Relaxed structures: amorphous BeZrO3 on 4H-SiC

The learned potential PET-MAD made the insulator by melting and quenching. DFT then relaxed each cell, the stacks only partly.

A periodic stack with two interfaces, and hydrogen caps where the channel is cut (Be22C120H24O78Si120Zr22), relaxed in r2SCAN:
386
Lattice="9.2284 5.328 0 -9.2284 5.328 0 0 0 43.7873" pbc="T T T"
Si -6.196 5.308 -0.002
Si 3.096 5.325 0.032
Si 6.148 5.311 0.006
Si -3.113 5.357 0.008
Si -1.599 7.994 0.04
Si 4.595 7.976 0.027
Si 4.557 2.646 0.117
C -0.054 1.734 0.605
C 3.017 1.743 0.644
C -4.639 4.432 0.606
C -1.564 4.448 0.593
C 1.535 4.412 0.574
C -0.043 7.072 0.57
C 3.053 7.102 0.635
C 6.125 7.095 0.622
C 1.503 9.731 0.571
C 4.604 4.434 0.656
C -3.11 7.099 0.679
C -1.561 9.75 0.671
Si -0.011 1.763 2.498
Si 3.06 1.768 2.524
Si -4.618 4.437 2.51
Si -1.54 4.445 2.498
Si 1.538 4.433 2.493
Si 4.615 4.442 2.529
Si 7.689 4.439 2.529
Si -3.077 7.101 2.54
Si -0.007 7.096 2.49
Si 3.071 7.106 2.516
Si 6.15 7.101 2.512
Si 1.53 9.759 2.49
C -1.538 0.888 3.142
C 1.538 0.888 3.142
C -6.152 3.552 3.142
C -3.076 3.552 3.142
C 0 3.552 3.142
C 3.076 3.552 3.142
C 6.152 3.552 3.142
C -4.614 6.216 3.142
C -1.538 6.216 3.142
C 1.538 6.216 3.142
C 4.614 6.216 3.142
C 0 8.88 3.142
Si -1.538 0.888 5.036
Si 1.538 0.888 5.036
Si -6.152 3.552 5.036
Si -3.076 3.552 5.036
Si 0 3.552 5.036
Si 3.076 3.552 5.036
Si 6.152 3.552 5.036
Si -4.614 6.216 5.036
Si -1.538 6.216 5.036
Si 1.538 6.216 5.036
Si 4.614 6.216 5.036
Si 0 8.88 5.036
C -3.076 1.776 5.666
C 0 1.776 5.666
C 3.076 1.776 5.666
C -7.69 4.44 5.666
C -4.614 4.44 5.666
C -1.538 4.44 5.666
C 1.538 4.44 5.666
C 4.614 4.44 5.666
C 7.69 4.44 5.666
C -3.076 7.104 5.666
C 0 7.104 5.666
C 3.076 7.104 5.666
Si -3.076 1.776 7.554
Si 0 1.776 7.554
Si 3.076 1.776 7.554
Si -7.69 4.44 7.554
Si -4.614 4.44 7.554
Si -1.538 4.44 7.554
Si 1.538 4.44 7.554
Si 4.614 4.44 7.554
Si 7.69 4.44 7.554
Si -3.076 7.104 7.554
Si 0 7.104 7.554
Si 3.076 7.104 7.554
C 0 0 8.178
C -4.614 2.664 8.178
C -1.538 2.664 8.178
C 1.538 2.664 8.178
C 4.614 2.664 8.178
C -6.152 5.328 8.178
C -3.076 5.328 8.178
C 0 5.328 8.178
C 3.076 5.328 8.178
C 6.152 5.328 8.178
C -1.538 7.992 8.178
C 1.538 7.992 8.178
Si 0 0 10.071
Si -4.614 2.664 10.071
Si -1.538 2.664 10.071
Si 1.538 2.664 10.071
Si 4.614 2.664 10.071
Si -6.152 5.328 10.071
Si -3.076 5.328 10.071
Si 0 5.328 10.071
Si 3.076 5.328 10.071
Si 6.152 5.328 10.071
Si -1.538 7.992 10.071
Si 1.538 7.992 10.071
C -3.076 1.776 10.702
C 0 1.776 10.702
C 3.076 1.776 10.702
C -7.69 4.44 10.702
C -4.614 4.44 10.702
C -1.538 4.44 10.702
C 1.538 4.44 10.702
C 4.614 4.44 10.702
C 7.69 4.44 10.702
C -3.076 7.104 10.702
C 0 7.104 10.702
C 3.076 7.104 10.702
H -3.076 1.776 11.772
H 0 1.776 11.772
H 3.076 1.776 11.772
H -7.69 4.44 11.772
H -4.614 4.44 11.772
H -1.538 4.44 11.772
H 1.538 4.44 11.772
H 4.614 4.44 11.772
H 7.69 4.44 11.772
H -3.076 7.104 11.772
H 0 7.104 11.772
H 3.076 7.104 11.772
H -3.076 1.776 15.632
H 0 1.776 15.632
H 3.076 1.776 15.632
H -7.69 4.44 15.632
H -4.614 4.44 15.632
H -1.538 4.44 15.632
H 1.538 4.44 15.632
H 4.614 4.44 15.632
H 7.69 4.44 15.632
H -3.076 7.104 15.632
H 0 7.104 15.632
H 3.076 7.104 15.632
C -3.076 1.776 16.702
C 0 1.776 16.702
C 3.076 1.776 16.702
C -7.69 4.44 16.702
C -4.614 4.44 16.702
C -1.538 4.44 16.702
C 1.538 4.44 16.702
C 4.614 4.44 16.702
C 7.69 4.44 16.702
C -3.076 7.104 16.702
C 0 7.104 16.702
C 3.076 7.104 16.702
Si 0 0 17.333
Si -4.614 2.664 17.333
Si -1.538 2.664 17.333
Si 1.538 2.664 17.333
Si 4.614 2.664 17.333
Si -6.152 5.328 17.333
Si -3.076 5.328 17.333
Si 0 5.328 17.333
Si 3.076 5.328 17.333
Si 6.152 5.328 17.333
Si -1.538 7.992 17.333
Si 1.538 7.992 17.333
C 0 0 19.227
C -4.614 2.664 19.227
C -1.538 2.664 19.227
C 1.538 2.664 19.227
C 4.614 2.664 19.227
C -6.152 5.328 19.227
C -3.076 5.328 19.227
C 0 5.328 19.227
C 3.076 5.328 19.227
C 6.152 5.328 19.227
C -1.538 7.992 19.227
C 1.538 7.992 19.227
Si -3.076 1.776 19.85
Si 0 1.776 19.85
Si 3.076 1.776 19.85
Si -7.69 4.44 19.85
Si -4.614 4.44 19.85
Si -1.538 4.44 19.85
Si 1.538 4.44 19.85
Si 4.614 4.44 19.85
Si 7.69 4.44 19.85
Si -3.076 7.104 19.85
Si 0 7.104 19.85
Si 3.076 7.104 19.85
C -3.076 1.776 21.738
C 0 1.776 21.738
C 3.076 1.776 21.738
C -7.69 4.44 21.738
C -4.614 4.44 21.738
C -1.538 4.44 21.738
C 1.538 4.44 21.738
C 4.614 4.44 21.738
C 7.69 4.44 21.738
C -3.076 7.104 21.738
C 0 7.104 21.738
C 3.076 7.104 21.738
Si -1.538 0.888 22.369
Si 1.538 0.888 22.369
Si -6.152 3.552 22.369
Si -3.076 3.552 22.369
Si 0 3.552 22.369
Si 3.076 3.552 22.369
Si 6.152 3.552 22.369
Si -4.614 6.216 22.369
Si -1.538 6.216 22.369
Si 1.538 6.216 22.369
Si 4.614 6.216 22.369
Si 0 8.88 22.369
C -1.538 0.888 24.262
C 1.538 0.888 24.262
C -6.152 3.552 24.262
C -3.076 3.552 24.262
C 0 3.552 24.262
C 3.076 3.552 24.262
C 6.152 3.552 24.262
C -4.614 6.216 24.262
C -1.538 6.216 24.262
C 1.538 6.216 24.262
C 4.614 6.216 24.262
C 0 8.88 24.262
Si -3.056 1.778 24.906
Si 0 1.768 24.896
Si -7.687 4.447 24.871
Si -1.532 4.441 24.94
Si 1.547 4.44 24.906
Si 4.616 4.444 24.891
Si 7.694 4.445 24.885
Si -4.609 4.451 24.884
Si -6.151 7.103 24.871
Si -3.083 7.105 24.894
Si 0.01 7.101 24.902
Si 3.082 7.104 24.863
C -7.664 4.466 26.743
C -6.137 7.111 26.747
C 3.118 7.131 26.726
C -3.006 1.794 26.811
C 0.024 1.752 26.783
C 1.586 4.445 26.809
C 7.706 4.45 26.763
C -4.585 4.481 26.781
C 4.631 4.471 26.778
C -3.086 7.128 26.794
C 0.045 7.113 26.808
C -1.503 4.461 26.883
Si -4.549 2.692 27.304
Si -1.519 8.005 27.338
Si 1.599 8.031 27.345
Si 1.551 2.65 27.357
Si 4.587 2.712 27.391
Si 6.178 5.334 27.421
Si -6.136 5.353 27.375
Si 3.121 5.389 27.408
Si 0.012 10.616 27.418
Si -1.445 2.662 27.518
Si 0.076 5.338 27.508
Si -3.055 5.37 27.454
O -4.597 2.759 28.94
O 1.575 2.467 29.021
O 4.266 2.737 29.034
O 6.151 5.269 29.02
O -1.594 7.98 28.951
O 1.884 8.219 28.972
O -1.156 2.585 29.137
O 0.285 5.302 29.096
O -6.254 5.449 29.085
O -3.173 5.461 29.13
O 3.212 5.676 29.055
O 0.159 10.377 29.059
Be 3.203 7.429 29.532
Be 2.969 1.777 29.599
Be -7.599 4.453 29.552
Be 0.216 2.391 29.863
Be 6.261 5.739 30.419
Zr -4.113 4.14 30.512
Be 0.657 5.561 30.541
Zr -2.33 7.288 30.586
Zr 3.698 4.287 30.663
Be -0.331 9.984 30.699
O 3.462 8.04 30.958
O 3.076 2.266 31.1
O 1.251 9.864 31.086
O 7.598 5.617 31.259
O 4.913 5.78 31.255
O -0.542 6.238 31.297
O 0.4 2.172 31.432
O 1.955 5.155 31.396
O 5.705 3.335 31.542
O -3.154 2.718 31.609
O -0.97 8.642 31.577
O -2.968 5.646 31.745
Be 4.575 7.2 31.774
Be 7.077 4.261 32.11
O -5.116 4.749 32.162
Be -1.473 5.508 32.393
Be -0.287 7.419 32.447
Zr -1.357 2.115 32.481
Zr 2.339 9.171 32.572
Zr 2.152 2.049 32.852
O -1.057 4.107 32.876
Be -4.064 5.624 32.932
O 1.218 7.5 32.952
O 3.988 7.363 33.213
O 3.298 4.037 33.292
O -7.283 5.58 33.546
O -1.34 6.729 33.517
O 6.765 4.541 33.574
Zr 2.315 5.907 33.642
O -4.906 6.877 33.581
Be 0.063 3.981 33.91
Zr 5.235 3.501 33.974
O 0.44 2.492 34.097
O -3.419 4.869 34.336
O -2.156 1.985 34.39
O 0.712 5.182 34.562
Zr -4.061 2.836 34.667
O -5.683 4.01 35.322
Zr -1.64 5.994 35.324
O 3.225 6.688 35.383
O -3.197 7.454 35.444
Zr -5.006 5.92 35.493
O 4.922 4.397 35.845
O 1.184 8.472 35.925
Zr -0.675 1.87 36.004
Be 2.683 8.158 36.032
O 3.261 2.077 36.269
O -1.346 4.133 36.281
O -3.879 2.392 36.585
Be -3.662 8.476 36.551
O 8.525 5.361 36.692
Be 2.322 3.121 36.85
O -0.509 6.531 36.924
O 0.817 2.858 37.022
O -3.686 5.476 37.113
Zr 4.089 5.907 37.12
O 2.508 4.629 37.34
O 2.868 7.748 37.699
Zr 0.729 8.122 37.72
O -1.687 2.017 37.776
Zr 0.373 4.776 37.845
Zr -2.797 3.674 37.916
O -3.398 8.06 37.975
Be -3.707 6.575 38.246
O 5.683 5.381 38.265
Zr 7.82 5.507 38.61
Be 5.535 3.995 38.999
O 0.329 9.671 38.988
O -1.104 4.191 39.132
O 0.785 6.507 39.063
Be 3.495 8.08 39.174
O -4.096 3.234 39.352
O -3.801 6.046 39.7
O 2.4 1.594 39.774
Be 2.835 3.075 39.91
O 4.348 3.477 39.888
O -6.367 4.06 39.882
O 1.554 4.117 39.885
O -0.362 1.323 39.965
O 3.455 6.718 40.038
O -2.278 9.338 40.018
Zr -7.803 5.452 40.506
Zr -0.137 3.143 40.834
Zr 1.625 6.101 40.841
Zr -4.627 4.474 40.909
Zr -3.434 7.689 40.93
Be 4.173 6.576 41.407
Be 7.483 4.444 41.572
O 1.306 2.462 42.133
O 0.125 5.147 42.056
O -6.214 5.246 42.124
O 1.479 7.71 42.094
O 4.603 7.957 42.127
O -0.181 10.371 42.09
O -1.574 2.802 42.15
O 6.257 5.274 42.175
O -3.262 5.509 42.151
O 3.248 5.503 42.175
O -1.795 8.165 42.185
O -4.754 7.907 42.294
Si -0.012 5.286 43.722
Si 1.501 7.938 43.721
Si -0.058 10.595 43.742
Si 1.481 2.605 43.762
Si -1.582 2.663 43.777

A periodic stack with two interfaces, and hydrogen caps where the channel is cut (Be22C120H24O78Si120Zr22), relaxed in r2SCAN:
386
Lattice="9.2284 5.328 0 -9.2284 5.328 0 0 0 43.3247" pbc="T T T"
Si 1.51 2.655 0.016
Si 3.05 5.335 0.031
Si 6.191 5.293 0.005
Si 1.529 8.01 0.03
Si -0.021 5.378 0.074
Si -1.532 7.995 0.104
C -0.039 1.776 0.567
C 3.068 1.81 0.624
C 1.51 4.439 0.625
C -7.679 4.478 0.592
C -4.621 4.462 0.569
C -1.56 4.452 0.583
C 4.615 4.458 0.611
C -3.091 7.12 0.631
C 3.067 7.112 0.625
C 6.145 7.091 0.582
C -0.001 7.124 0.696
C -1.52 9.771 0.67
Si -0.011 1.773 2.49
Si 3.076 1.781 2.511
Si -4.617 4.445 2.484
Si -1.547 4.438 2.495
Si 1.533 4.437 2.522
Si 4.617 4.444 2.512
Si 7.697 4.444 2.538
Si -7.686 4.45 2.497
Si -3.082 7.103 2.518
Si 0 7.107 2.549
Si 3.078 7.105 2.512
Si 6.153 7.1 2.49
C -1.538 0.888 3.142
C 1.538 0.888 3.142
C -6.152 3.552 3.142
C -3.076 3.552 3.142
C 0 3.552 3.142
C 3.076 3.552 3.142
C 6.152 3.552 3.142
C -4.614 6.216 3.142
C -1.538 6.216 3.142
C 1.538 6.216 3.142
C 4.614 6.216 3.142
C 0 8.88 3.142
Si -1.538 0.888 5.036
Si 1.538 0.888 5.036
Si -6.152 3.552 5.036
Si -3.076 3.552 5.036
Si 0 3.552 5.036
Si 3.076 3.552 5.036
Si 6.152 3.552 5.036
Si -4.614 6.216 5.036
Si -1.538 6.216 5.036
Si 1.538 6.216 5.036
Si 4.614 6.216 5.036
Si 0 8.88 5.036
C -3.076 1.776 5.666
C 0 1.776 5.666
C 3.076 1.776 5.666
C -7.69 4.44 5.666
C -4.614 4.44 5.666
C -1.538 4.44 5.666
C 1.538 4.44 5.666
C 4.614 4.44 5.666
C 7.69 4.44 5.666
C -3.076 7.104 5.666
C 0 7.104 5.666
C 3.076 7.104 5.666
Si -3.076 1.776 7.554
Si 0 1.776 7.554
Si 3.076 1.776 7.554
Si -7.69 4.44 7.554
Si -4.614 4.44 7.554
Si -1.538 4.44 7.554
Si 1.538 4.44 7.554
Si 4.614 4.44 7.554
Si 7.69 4.44 7.554
Si -3.076 7.104 7.554
Si 0 7.104 7.554
Si 3.076 7.104 7.554
C 0 0 8.178
C -4.614 2.664 8.178
C -1.538 2.664 8.178
C 1.538 2.664 8.178
C 4.614 2.664 8.178
C -6.152 5.328 8.178
C -3.076 5.328 8.178
C 0 5.328 8.178
C 3.076 5.328 8.178
C 6.152 5.328 8.178
C -1.538 7.992 8.178
C 1.538 7.992 8.178
Si 0 0 10.071
Si -4.614 2.664 10.071
Si -1.538 2.664 10.071
Si 1.538 2.664 10.071
Si 4.614 2.664 10.071
Si -6.152 5.328 10.071
Si -3.076 5.328 10.071
Si 0 5.328 10.071
Si 3.076 5.328 10.071
Si 6.152 5.328 10.071
Si -1.538 7.992 10.071
Si 1.538 7.992 10.071
C -3.076 1.776 10.702
C 0 1.776 10.702
C 3.076 1.776 10.702
C -7.69 4.44 10.702
C -4.614 4.44 10.702
C -1.538 4.44 10.702
C 1.538 4.44 10.702
C 4.614 4.44 10.702
C 7.69 4.44 10.702
C -3.076 7.104 10.702
C 0 7.104 10.702
C 3.076 7.104 10.702
H -3.076 1.776 11.772
H 0 1.776 11.772
H 3.076 1.776 11.772
H -7.69 4.44 11.772
H -4.614 4.44 11.772
H -1.538 4.44 11.772
H 1.538 4.44 11.772
H 4.614 4.44 11.772
H 7.69 4.44 11.772
H -3.076 7.104 11.772
H 0 7.104 11.772
H 3.076 7.104 11.772
H -3.076 1.776 15.632
H 0 1.776 15.632
H 3.076 1.776 15.632
H -7.69 4.44 15.632
H -4.614 4.44 15.632
H -1.538 4.44 15.632
H 1.538 4.44 15.632
H 4.614 4.44 15.632
H 7.69 4.44 15.632
H -3.076 7.104 15.632
H 0 7.104 15.632
H 3.076 7.104 15.632
C -3.076 1.776 16.702
C 0 1.776 16.702
C 3.076 1.776 16.702
C -7.69 4.44 16.702
C -4.614 4.44 16.702
C -1.538 4.44 16.702
C 1.538 4.44 16.702
C 4.614 4.44 16.702
C 7.69 4.44 16.702
C -3.076 7.104 16.702
C 0 7.104 16.702
C 3.076 7.104 16.702
Si 0 0 17.333
Si -4.614 2.664 17.333
Si -1.538 2.664 17.333
Si 1.538 2.664 17.333
Si 4.614 2.664 17.333
Si -6.152 5.328 17.333
Si -3.076 5.328 17.333
Si 0 5.328 17.333
Si 3.076 5.328 17.333
Si 6.152 5.328 17.333
Si -1.538 7.992 17.333
Si 1.538 7.992 17.333
C 0 0 19.227
C -4.614 2.664 19.227
C -1.538 2.664 19.227
C 1.538 2.664 19.227
C 4.614 2.664 19.227
C -6.152 5.328 19.227
C -3.076 5.328 19.227
C 0 5.328 19.227
C 3.076 5.328 19.227
C 6.152 5.328 19.227
C -1.538 7.992 19.227
C 1.538 7.992 19.227
Si -3.076 1.776 19.85
Si 0 1.776 19.85
Si 3.076 1.776 19.85
Si -7.69 4.44 19.85
Si -4.614 4.44 19.85
Si -1.538 4.44 19.85
Si 1.538 4.44 19.85
Si 4.614 4.44 19.85
Si 7.69 4.44 19.85
Si -3.076 7.104 19.85
Si 0 7.104 19.85
Si 3.076 7.104 19.85
C -3.076 1.776 21.738
C 0 1.776 21.738
C 3.076 1.776 21.738
C -7.69 4.44 21.738
C -4.614 4.44 21.738
C -1.538 4.44 21.738
C 1.538 4.44 21.738
C 4.614 4.44 21.738
C 7.69 4.44 21.738
C -3.076 7.104 21.738
C 0 7.104 21.738
C 3.076 7.104 21.738
Si -1.538 0.888 22.369
Si 1.538 0.888 22.369
Si -6.152 3.552 22.369
Si -3.076 3.552 22.369
Si 0 3.552 22.369
Si 3.076 3.552 22.369
Si 6.152 3.552 22.369
Si -4.614 6.216 22.369
Si -1.538 6.216 22.369
Si 1.538 6.216 22.369
Si 4.614 6.216 22.369
Si 0 8.88 22.369
C -1.538 0.888 24.262
C 1.538 0.888 24.262
C -6.152 3.552 24.262
C -3.076 3.552 24.262
C 0 3.552 24.262
C 3.076 3.552 24.262
C 6.152 3.552 24.262
C -4.614 6.216 24.262
C -1.538 6.216 24.262
C 1.538 6.216 24.262
C 4.614 6.216 24.262
C 0 8.88 24.262
Si 0.004 1.776 24.882
Si -4.614 4.437 24.891
Si -1.545 4.441 24.922
Si 1.528 4.442 24.885
Si 4.624 4.435 24.884
Si -6.148 7.101 24.901
Si -3.071 7.099 24.938
Si -0.001 7.103 24.904
Si 3.071 7.096 24.859
Si 6.155 7.1 24.875
Si -1.527 9.766 24.907
Si 1.543 9.755 24.907
C 3.071 7.06 26.716
C 6.162 7.086 26.744
C 0.02 1.773 26.767
C -4.619 4.408 26.768
C -1.559 4.426 26.841
C 1.516 4.443 26.763
C 4.648 4.423 26.765
C -6.138 7.089 26.801
C -0.001 7.097 26.791
C 1.566 9.722 26.825
C -1.494 9.769 26.812
C -3.055 7.087 26.886
Si 3.092 5.291 27.307
Si 4.594 7.934 27.322
Si -1.535 2.628 27.367
Si 1.542 2.679 27.376
Si -9.166 5.34 27.417
Si -6.12 5.295 27.408
Si 6.186 5.325 27.399
Si 1.565 7.912 27.418
Si -4.596 7.991 27.448
Si -3.123 5.281 27.52
Si -0.032 5.336 27.463
Si -1.497 8 27.479
O 4.507 7.734 28.925
O -1.534 2.489 29.015
O 1.606 2.796 29.035
O 3.06 5.17 28.96
O 6.319 5.342 29.03
O 0.307 0.182 29.061
O 4.47 2.808 29.08
O -3.394 5.157 29.127
O -6.122 5.297 29.092
O -0.123 5.478 29.09
O 1.666 7.616 29.061
O -1.344 8.12 29.137
Be 3.033 3.596 29.509
Be -7.497 5.62 29.741
Be 2.555 6.439 29.72
Be -4.698 5.282 30.052
Zr -3.329 2.627 30.354
Zr -0.052 2.241 30.539
Zr 7.338 4.457 30.528
Zr 0.075 6.949 30.522
Be -4.438 8.009 30.775
O 3.29 3.381 31.033
O 1.638 1.004 31.105
O -4.595 3.998 31.137
O 1.916 6.108 31.087
O -1.729 3.365 31.349
O -4.846 6.479 31.306
O -0.235 8.822 31.343
O -0.899 0.662 31.453
O 5.532 6.477 31.572
O -3.204 8.708 31.557
Be 2.891 1.841 31.707
O 0.604 3.795 31.754
Be -0.809 4.461 31.805
O -1.01 5.987 31.978
Zr 2.399 4.519 32.48
Zr 0.639 10.056 32.817
Zr -4.668 5.004 32.876
O 1.554 8.092 33.018
O 2.661 2.434 33.158
O -6.662 5.181 33.217
Be 6.073 3.569 33.284
O 3.341 6.157 33.517
Be -1.593 6.283 33.461
Be 2.907 7.633 33.535
Zr 5.54 6.309 33.564
O 4.648 4.211 33.679
O 7.085 4.996 33.765
O -4.992 3.126 33.905
O -2.697 5.058 33.913
O -2.579 7.55 34.064
O 0.329 0.939 34.189
O -2.234 2.251 34.281
Be 0.841 7.6 34.317
O 1.538 4.461 34.449
O -0.279 6.385 34.51
Be -1.241 0.983 34.579
O 0.047 8.978 34.745
Zr 2.306 1.475 34.848
O -4.918 5.83 34.867
Be -3.389 6.267 34.915
Be -2.331 3.68 34.99
Be 0.171 4.925 35.033
Zr 3.463 4.843 35.323
O 2.151 7.521 35.486
O 5.142 5.839 35.833
Zr -5.383 3.789 35.86
O -0.889 4.074 35.92
Zr -1.374 7.865 35.926
O -7.053 4.985 35.996
Be 0.85 9.56 35.974
O 3.614 2.94 36.072
O -3.427 3.908 36.267
O 7.806 6.064 36.265
O -2.788 6.444 36.347
Be 6.457 5.263 36.443
O 1.288 2.231 36.634
O 2.344 5.118 37.082
O -0.384 6.464 37.147
O -2.511 9.154 37.106
O 0.252 8.88 37.232
Zr 1.627 6.998 37.42
Zr -0.505 1.982 37.516
Zr -1.933 5.003 37.502
O 3.273 8.326 37.728
Zr 2.74 3.049 37.893
O -1.971 3.053 38.449
Be -0.392 9.611 38.445
Be -2.741 8.463 38.555
O -0.074 0.419 38.783
Be -5.817 3.998 38.904
O 0.912 2.683 39.142
O 5.018 3.239 39.12
O -6.105 6.678 39.114
O -2.568 6.679 39.062
O -0.501 5 39.328
O -4.391 4.451 39.394
O 2.774 4.466 39.418
O 5.321 6.369 39.542
O 1.078 7.155 39.45
O -1.367 8.946 39.51
O -7.157 4.245 39.663
Zr 1.411 0.817 40.228
Zr -3.242 2.807 40.168
Zr -4.373 6.465 40.239
Zr -0.83 6.822 40.194
Zr 1.08 4.283 40.433
Zr 4.592 4.758 40.416
Be 1.686 8.268 40.359
Be -1.446 9.58 41.084
O -1.733 2.723 41.577
O -3.097 5.532 41.62
O -6.136 5.658 41.625
O -0.12 10.536 41.612
O 1.404 2.601 41.667
O 4.63 2.726 41.655
O 6.356 5.012 41.679
O 2.99 5.195 41.719
O -0.014 5.51 41.748
O 4.633 7.978 41.672
O 1.43 7.982 41.77
O -1.461 8.08 41.783
Si -1.587 2.679 43.221
Si 4.607 2.688 43.318
Si -6.145 5.385 43.259
Si -3.086 5.366 43.267
Si 4.597 7.995 43.292
Si -0.012 10.641 43.295
